Relaxed surfaces of RhBr3 (P63/mcm)

Miller indices refer to the conventional cell with roughly a = 6.4 Å, c = 6.2 Å. A slab's termination, or an adsorbate's site, needn't be the most stable one. Unless it was free, the lattice is the bulk crystal's, which may come from another functional.

A (10-10) slab (18 Br and 6 Rh atoms), relaxed in r2SCAN+rVV10:
24
Lattice="6.2346 0 0 0 6.3662 0 0 0 28.7292" pbc="T T F"
Br 4.676 2.222 7.154
Br 1.559 4.144 7.154
Br 1.559 1.242 8.832
Rh 0 3.183 8.836
Rh 3.117 3.183 8.836
Br 4.676 5.124 8.832
Br 4.676 2.215 10.518
Br 1.559 4.151 10.518
Br 1.559 0.97 12.683
Br 4.676 5.396 12.683
Rh 0 0 14.365
Rh 3.117 0 14.365
Br 4.676 1.941 14.365
Br 1.559 4.425 14.365
Br 1.559 0.97 16.046
Br 4.676 5.396 16.046
Br 4.676 2.215 18.211
Br 1.559 4.151 18.211
Br 1.559 1.242 19.898
Rh 0 3.183 19.893
Rh 3.117 3.183 19.893
Br 4.676 5.124 19.898
Br 4.676 2.222 21.576
Br 1.559 4.144 21.576

A (11-20) slab (24 Br and 8 Rh atoms), relaxed in r2SCAN+rVV10:
32
Lattice="6.2346 0 0 0 11.0266 0 0 0 27.7722" pbc="T T F"
Br 4.676 0 7.148
Br 1.559 1.677 8.111
Br 1.559 9.35 8.111
Rh 0 0 9.085
Rh 3.117 0 9.085
Br 4.676 1.682 10.051
Br 4.676 9.345 10.051
Br 4.676 5.513 10.352
Br 1.559 0 11.026
Br 1.559 3.837 11.313
Br 1.559 7.19 11.313
Rh 0 5.513 12.29
Rh 3.117 5.513 12.29
Br 4.676 3.833 13.263
Br 4.676 7.194 13.263
Br 4.676 0 13.542
Br 1.559 5.513 14.23
Br 1.559 1.681 14.509
Br 1.559 9.346 14.509
Rh 0 0 15.482
Rh 3.118 0 15.482
Br 4.676 1.677 16.459
Br 4.676 9.35 16.459
Br 4.676 5.513 16.746
Br 1.559 0 17.42
Br 1.559 3.832 17.721
Br 1.559 7.195 17.721
Rh 0 5.513 18.688
Rh 3.117 5.513 18.688
Br 4.676 3.837 19.662
Br 4.676 7.19 19.662
Br 1.559 5.513 20.625

A (21-30) slab (30 Br and 10 Rh atoms), relaxed in r2SCAN+rVV10:
40
Lattice="6.2346 0 0 0 16.8434 0 0 0 26.4882" pbc="T T F"
Br 4.676 0.824 7.145
Br 1.559 2.653 7.771
Br 1.559 16.205 8.409
Rh 0 1.193 9.046
Rh 3.117 1.193 9.046
Br 4.676 6.865 9.245
Br 4.676 3.028 9.676
Br 1.559 8.681 9.875
Br 4.676 16.57 10.316
Br 1.559 5.388 10.508
Br 1.559 1.563 10.953
Rh 0 7.221 11.149
Rh 3.117 7.221 11.149
Br 4.676 12.864 11.343
Br 4.676 9.056 11.783
Br 1.559 14.692 11.962
Br 4.676 5.755 12.42
Br 1.559 11.401 12.605
Br 1.559 7.584 13.056
Rh 0 13.234 13.244
Rh 3.117 13.234 13.244
Br 4.676 2.041 13.432
Br 4.676 15.067 13.884
Br 1.559 3.87 14.068
Br 4.676 11.776 14.526
Br 1.559 0.569 14.705
Br 1.559 13.604 15.145
Rh 0 2.404 15.339
Rh 3.117 2.404 15.339
Br 4.676 8.062 15.535
Br 4.676 4.236 15.981
Br 1.559 9.898 16.172
Br 4.676 0.943 16.613
Br 1.559 6.597 16.812
Br 1.559 2.76 17.244
Rh 0 8.432 17.442
Rh 3.117 8.432 17.442
Br 4.676 10.263 18.079
Br 4.676 6.972 18.717
Br 1.559 8.801 19.343
